Relaxed surfaces of MoRe2As7 (Fmm2)

Miller indices refer to the conventional cell with roughly a = 8.8 Å, b = 12.4 Å, c = 12.4 Å. A slab's termination, or an adsorbate's site, needn't be the most stable one. Unless it was free, the lattice is the bulk crystal's, which may come from another functional.

A (100) slab (28 As, 4 Mo and 8 Re atoms), relaxed in RPBE with the first 12 atoms held:
40
Lattice="8.8788 0 0 0.0019 8.8788 0 0 0 23.4918" pbc="T T F"
Re 0.001 0.001 10.938
As 2.975 2.974 10.995
As 5.913 2.972 10.995
As 2.973 5.912 10.995
As 5.916 5.914 10.997
As 4.445 0.005 11.746
As 0.006 4.445 11.746
As 1.475 1.475 12.495
As 7.411 1.473 12.497
As 1.474 7.411 12.497
As 7.415 7.413 12.497
Re 4.441 4.44 12.554
As 4.431 8.805 7.286
As 3.098 3.163 7.945
As 5.846 3.153 7.952
As 3.056 5.787 7.976
As 5.871 5.798 7.983
Re 8.861 8.854 8.625
As 2.451 0.017 8.925
As 6.419 0.019 8.963
As 8.87 2.427 8.953
As 8.869 6.424 8.957
Mo 4.442 1.471 9.527
Mo 1.395 4.432 9.573
Re 7.456 4.436 9.589
Re 4.443 7.389 9.551
Re 0.002 2.949 13.941
Re 3.017 8.875 13.903
Mo 5.836 8.871 13.919
Mo 0.003 5.91 13.964
As 4.429 1.984 14.535
As 1.98 4.458 14.529
As 4.431 6.867 14.539
As 6.891 4.456 14.567
Re 4.421 4.414 14.867
As 7.494 1.347 15.516
As 1.43 1.358 15.508
As 1.408 7.593 15.539
As 7.538 7.602 15.547
As 8.87 4.365 16.205

A (100) slab with H added as an adsorbate (28 As, 1 H, 4 Mo and 8 Re atoms), relaxed in RPBE with the first 26 atoms held:
41
Lattice="8.8788 0 0 0.0019 8.8788 0 0 0 23.4918" pbc="T T F"
As 4.425 8.779 6.037
As 3.083 3.112 6.721
As 5.872 3.09 6.726
As 3.085 5.766 6.732
As 5.843 5.779 6.735
Re 8.862 8.781 7.366
As 8.855 6.331 7.578
As 2.445 8.862 7.699
As 6.429 8.861 7.731
As 8.872 2.345 7.872
Mo 4.445 1.452 8.286
Mo 1.405 4.404 8.32
Re 7.443 4.407 8.338
Re 4.444 7.376 8.309
Re 0.001 0.001 9.688
As 2.975 2.974 9.745
As 5.913 2.972 9.745
As 2.973 5.912 9.745
As 5.916 5.914 9.747
As 4.445 0.005 10.496
As 0.006 4.445 10.496
As 1.475 1.475 11.245
As 7.411 1.473 11.247
As 1.474 7.411 11.247
As 7.415 7.413 11.247
Re 4.441 4.44 11.304
Re 0.035 2.958 12.649
Mo 0.036 5.877 12.672
Mo 5.85 8.849 12.691
Re 3.015 8.852 12.667
As 2.175 4.426 12.756
As 6.828 4.423 13.03
As 4.441 6.796 13.238
As 4.427 1.899 13.496
Re 4.416 4.343 13.799
As 1.423 1.385 14.244
As 7.571 1.335 14.263
As 1.444 7.49 14.265
As 7.584 7.558 14.286
As 8.543 4.371 14.828
H 3.251 4.418 15.023

A (100) slab with H added as an adsorbate (28 As, 1 H, 4 Mo and 8 Re atoms), relaxed in RPBE with the first 26 atoms held:
41
Lattice="8.8788 0 0 0.0019 8.8788 0 0 0 23.4918" pbc="T T F"
As 4.425 8.779 6.037
As 3.083 3.112 6.721
As 5.872 3.09 6.726
As 3.085 5.766 6.732
As 5.843 5.779 6.735
Re 8.862 8.781 7.366
As 8.855 6.331 7.578
As 2.445 8.862 7.699
As 6.429 8.861 7.731
As 8.872 2.345 7.872
Mo 4.445 1.452 8.286
Mo 1.405 4.404 8.32
Re 7.443 4.407 8.338
Re 4.444 7.376 8.309
Re 0.001 0.001 9.688
As 2.975 2.974 9.745
As 5.913 2.972 9.745
As 2.973 5.912 9.745
As 5.916 5.914 9.747
As 4.445 0.005 10.496
As 0.006 4.445 10.496
As 1.475 1.475 11.245
As 7.411 1.473 11.247
As 1.474 7.411 11.247
As 7.415 7.413 11.247
Re 4.441 4.44 11.304
Re 0.008 2.935 12.703
Re 3.011 8.854 12.653
Mo 5.827 8.862 12.701
Mo 0.02 5.893 12.752
As 4.435 6.787 13.123
As 2.003 4.413 13.275
As 6.887 4.422 13.312
As 4.413 1.923 13.401
Re 4.431 4.362 13.635
As 7.595 7.633 14.123
As 1.449 1.354 14.259
As 7.499 1.398 14.286
As 1.552 7.518 14.282
As 0.01 4.348 14.969
H 7.356 7.428 15.628

A (100) slab (28 As, 4 Mo and 8 Re atoms), relaxed in RPBE with the first 26 atoms held:
40
Lattice="8.8788 0 0 0.0019 8.8788 0 0 0 23.4918" pbc="T T F"
As 4.425 8.779 6.037
As 3.083 3.112 6.721
As 5.872 3.09 6.726
As 3.085 5.766 6.732
As 5.843 5.779 6.735
Re 8.862 8.781 7.366
As 8.855 6.331 7.578
As 2.445 8.862 7.699
As 6.429 8.861 7.731
As 8.872 2.345 7.872
Mo 4.445 1.452 8.286
Mo 1.405 4.404 8.32
Re 7.443 4.407 8.338
Re 4.444 7.376 8.309
Re 0.001 0.001 9.688
As 2.975 2.974 9.745
As 5.913 2.972 9.745
As 2.973 5.912 9.745
As 5.916 5.914 9.747
As 4.445 0.005 10.496
As 0.006 4.445 10.496
As 1.475 1.475 11.245
As 7.411 1.473 11.247
As 1.474 7.411 11.247
As 7.415 7.413 11.247
Re 4.441 4.44 11.304
Re 0.008 2.941 12.682
Mo 0.01 5.894 12.707
Re 3.007 8.853 12.654
Mo 5.849 8.85 12.675
As 1.998 4.428 13.246
As 4.437 6.806 13.158
As 6.89 4.428 13.306
As 4.423 1.913 13.373
Re 4.427 4.36 13.626
As 1.411 1.35 14.252
As 7.526 1.332 14.26
As 1.432 7.531 14.267
As 7.534 7.56 14.278
As 8.867 4.347 14.952
